Relaxed structures: Pnma GeS(100) on P63/mmc Li3As(0001)

2 cells of GeS(100) on 2 of Li3As(0001), with [001] along [11-20]; the film is strained by +4.5% and −1.5% in the plane and −0.5% along its normal. The learned potential PET-MAD placed the film on the substrate, for up to three pairs of terminations. DFT then relaxed up to 6 Å on each side of the interface, with the rest of the substrate held and the rest of the film rigid, and the same atoms of each slab alone.

The interface (12 As, 20 Ge, 36 Li and 20 S atoms), relaxed in r2SCAN+rVV10:
88
Lattice="4.3449 0 0 0 7.5257 0 0 0 61.44" pbc="T T F"
Li 2.174 1.254 6.959
Li 0.002 5.017 6.959
As 0 2.508 8.105
As 2.173 6.271 8.105
Li 2.172 3.762 8.222
Li 4.344 7.524 8.222
Li 2.169 1.252 9.45
Li 4.342 5.015 9.45
Li 4.341 2.509 10.711
Li 2.169 6.272 10.711
Li 0 0 11.99
As 2.172 1.254 11.99
Li 2.172 3.763 11.99
As 0 5.017 11.99
Li 0 2.509 13.275
Li 2.172 6.271 13.275
Li 2.172 1.254 14.58
Li 0 5.017 14.58
Li 0 0 15.864
As 0 2.509 15.864
Li 2.172 3.763 15.864
As 2.172 6.271 15.864
Li 2.172 1.254 17.149
Li 0 5.017 17.149
Li 0 2.509 18.454
Li 2.172 6.271 18.454
Li 0 0 19.738
As 2.172 1.254 19.738
Li 2.172 3.763 19.738
As 0 5.017 19.738
Li 0 2.509 21.023
Li 2.172 6.271 21.023
Li 2.172 1.254 22.328
Li 0 5.017 22.328
Li 0 0 23.612
As 0 2.509 23.612
Li 2.172 3.763 23.612
As 2.172 6.271 23.612
Li 2.17 1.272 24.876
Li 0.002 5.011 24.895
Li 0.001 2.492 26.233
Li 2.162 6.314 26.17
Li 2.121 3.781 27.439
Li 0.02 0.041 27.488
As 2.167 1.265 27.462
As 4.338 5.045 27.527
Li 2.304 6.342 28.648
Li 4.014 2.556 28.841
Ge 0.92 1.019 30.769
Ge 0.737 4.786 30.84
S 2.464 2.923 31.036
S 2.398 6.655 31.068
S 0.274 1.028 33.148
S 0.246 4.794 33.253
Ge 3.024 2.9 33.428
Ge 3.06 6.684 33.492
Ge 1.899 1.033 36.089
Ge 1.899 4.796 36.089
S 0.324 2.919 36.374
S 0.324 6.681 36.374
S 2.497 1.036 38.435
S 2.497 4.799 38.435
Ge 4.068 2.912 38.721
Ge 4.068 6.675 38.721
Ge 0.811 1.08 41.318
Ge 0.811 4.843 41.318
S 2.382 2.957 41.608
S 2.382 6.72 41.608
S 0.211 1.073 43.661
S 0.211 4.836 43.661
Ge 2.984 2.958 43.953
Ge 2.984 6.721 43.953
Ge 1.899 1.033 46.55
Ge 1.899 4.796 46.55
S 0.324 2.919 46.835
S 0.324 6.681 46.835
S 2.497 1.036 48.896
S 2.497 4.799 48.896
Ge 4.068 2.912 49.182
Ge 4.068 6.675 49.182
Ge 0.727 1.046 51.893
Ge 0.727 4.808 51.893
S 2.305 2.923 52.175
S 2.305 6.686 52.175
S 0.117 1.046 54.209
S 0.117 4.809 54.209
Ge 2.882 2.926 54.493
Ge 2.882 6.688 54.493

The strained slab of Pnma GeS(100) alone (20 Ge and 20 S atoms), relaxed in r2SCAN+rVV10:
40
Lattice="4.3449 0 0 0 7.5257 0 0 0 38.4" pbc="T T F"
Ge 0.783 1.061 7.377
Ge 0.783 4.824 7.377
S 2.366 2.942 7.643
S 2.366 6.705 7.643
S 0.205 1.063 9.697
S 0.205 4.826 9.696
Ge 2.967 2.943 9.972
Ge 2.967 6.706 9.972
Ge 1.956 1.053 12.649
Ge 1.956 4.816 12.649
S 0.382 2.939 12.934
S 0.382 6.702 12.934
S 2.554 1.056 14.994
S 2.554 4.819 14.994
Ge 4.125 2.932 15.281
Ge 4.125 6.695 15.281
Ge 0.868 1.1 17.877
Ge 0.868 4.863 17.877
S 2.439 2.977 18.167
S 2.439 6.74 18.167
S 0.268 1.093 20.221
S 0.268 4.856 20.221
Ge 3.041 2.978 20.512
Ge 3.041 6.741 20.512
Ge 1.956 1.053 23.109
Ge 1.956 4.816 23.109
S 0.382 2.939 23.395
S 0.382 6.702 23.395
S 2.554 1.056 25.455
S 2.554 4.819 25.455
Ge 4.125 2.932 25.742
Ge 4.125 6.695 25.742
Ge 0.784 1.066 28.452
Ge 0.784 4.829 28.452
S 2.362 2.943 28.735
S 2.362 6.706 28.735
S 0.174 1.067 30.768
S 0.174 4.829 30.768
Ge 2.939 2.946 31.052
Ge 2.939 6.709 31.052
